Relaxed surfaces of LiZnSb (P63mc)

Miller indices refer to the conventional cell with roughly a = 4.4 Å, c = 7.2 Å. A slab's termination, or an adsorbate's site, needn't be the most stable one. Unless it was free, the lattice is the bulk crystal's, which may come from another functional.

A (0001) slab (4 Li, 4 Sb and 4 Zn atoms), relaxed in r2SCAN with the first 4 atoms held:
12
Lattice="4.4202 0 0 -2.2101 3.828 0 0 0 27.4254" pbc="T T F"
Sb 2.21 1.276 11.568
Li 0 0 13.114
Zn 2.21 1.276 14.311
Sb 0 2.552 15.154
Zn 2.21 1.276 7.621
Sb 0 2.552 7.888
Li 0 0 9.562
Zn 0 2.552 10.705
Li 0 0 16.697
Zn 0 2.552 17.921
Sb 2.21 1.276 18.837
Li 0 0 19.861

A (10-10) slab (8 Li, 8 Sb and 8 Zn atoms), relaxed in r2SCAN:
24
Lattice="4.4202 0 0 0 7.1714 0 0 0 29.5922" pbc="T T F"
Li 0 7.143 7.748
Sb 2.21 5.679 8.327
Zn 2.21 1.068 8.909
Sb 0 2.232 9.63
Zn 0 4.94 9.637
Li 2.21 3.65 10.953
Li 2.21 6.806 11.159
Zn 0 1.207 12.165
Sb 0 5.611 12.292
Sb 2.21 2.028 13.48
Zn 2.21 4.752 13.574
Li 0 3.58 14.834
Li 0 7.166 14.758
Zn 2.21 1.166 16.018
Sb 2.21 5.613 16.112
Sb 0 2.025 17.3
Zn 0 4.793 17.427
Li 2.21 3.22 18.433
Li 2.21 0.065 18.64
Zn 0 1.354 19.955
Sb 0 5.818 19.962
Zn 2.21 4.654 20.683
Sb 2.21 2.093 21.266
Li 0 3.557 21.845

A (11-20) slab (10 Li, 10 Sb and 10 Zn atoms), relaxed in r2SCAN:
30
Lattice="7.1714 0 0 0 7.6561 0 0 0 23.1205" pbc="T T F"
Sb 2.105 2.43 6.925
Sb 5.691 5.226 6.925
Li 3.786 0.101 7.338
Li 0.201 7.555 7.338
Zn 4.656 2.879 7.406
Zn 1.07 4.777 7.406
Sb 5.706 1.256 9.314
Zn 1.291 1.389 9.261
Zn 4.876 6.268 9.261
Sb 2.12 6.4 9.314
Li 3.075 3.795 9.374
Li 6.661 3.861 9.374
Li 0.209 0.054 11.56
Sb 2.087 2.49 11.56
Zn 4.814 2.596 11.56
Zn 1.228 5.06 11.56
Sb 5.673 5.166 11.56
Li 3.795 7.602 11.56
Li 3.075 3.795 13.747
Li 6.661 3.861 13.747
Sb 5.706 1.256 13.807
Sb 2.12 6.4 13.807
Zn 1.291 1.389 13.86
Zn 4.876 6.268 13.86
Zn 4.656 2.879 15.714
Zn 1.07 4.777 15.714
Li 3.786 0.101 15.783
Li 0.201 7.555 15.783
Sb 2.105 2.43 16.195
Sb 5.691 5.226 16.195

A (10-11) slab (10 Li, 10 Sb and 10 Zn atoms), relaxed in r2SCAN with the first 15 atoms held:
30
Lattice="4.4202 0 0 2.2101 8.1292 0 0 0 31.1642" pbc="T T F"
Sb 4.42 6.915 12.039
Li 2.21 4.515 12.205
Sb 4.42 2.55 12.602
Zn 2.21 1.206 13.331
Zn 4.42 4.97 13.894
Li 2.21 7.678 13.893
Sb 2.21 5.112 15.416
Li 4.42 2.712 15.582
Sb 2.21 0.747 15.979
Zn 2.21 7.533 16.708
Zn 2.21 3.168 17.271
Li 4.42 5.875 17.27
Sb 4.42 3.31 18.793
Li 2.21 0.909 18.959
Sb 2.21 7.074 19.356
Zn 2.001 1.987 8.195
Sb 4.225 0.622 8.487
Li 4.527 6.267 8.763
Sb 2.351 4.439 9.112
Zn 4.519 3.135 9.973
Zn 2.21 6.941 10.502
Li 2.379 1.411 10.747
Zn 4.42 5.746 20.225
Li 2.21 3.96 20.306
Zn 4.42 1.372 20.646
Sb 2.21 1.543 22.222
Li 2.212 7.379 22.495
Zn 2.211 4.148 22.917
Sb 4.422 5.539 22.941
Li 4.421 2.71 23.279
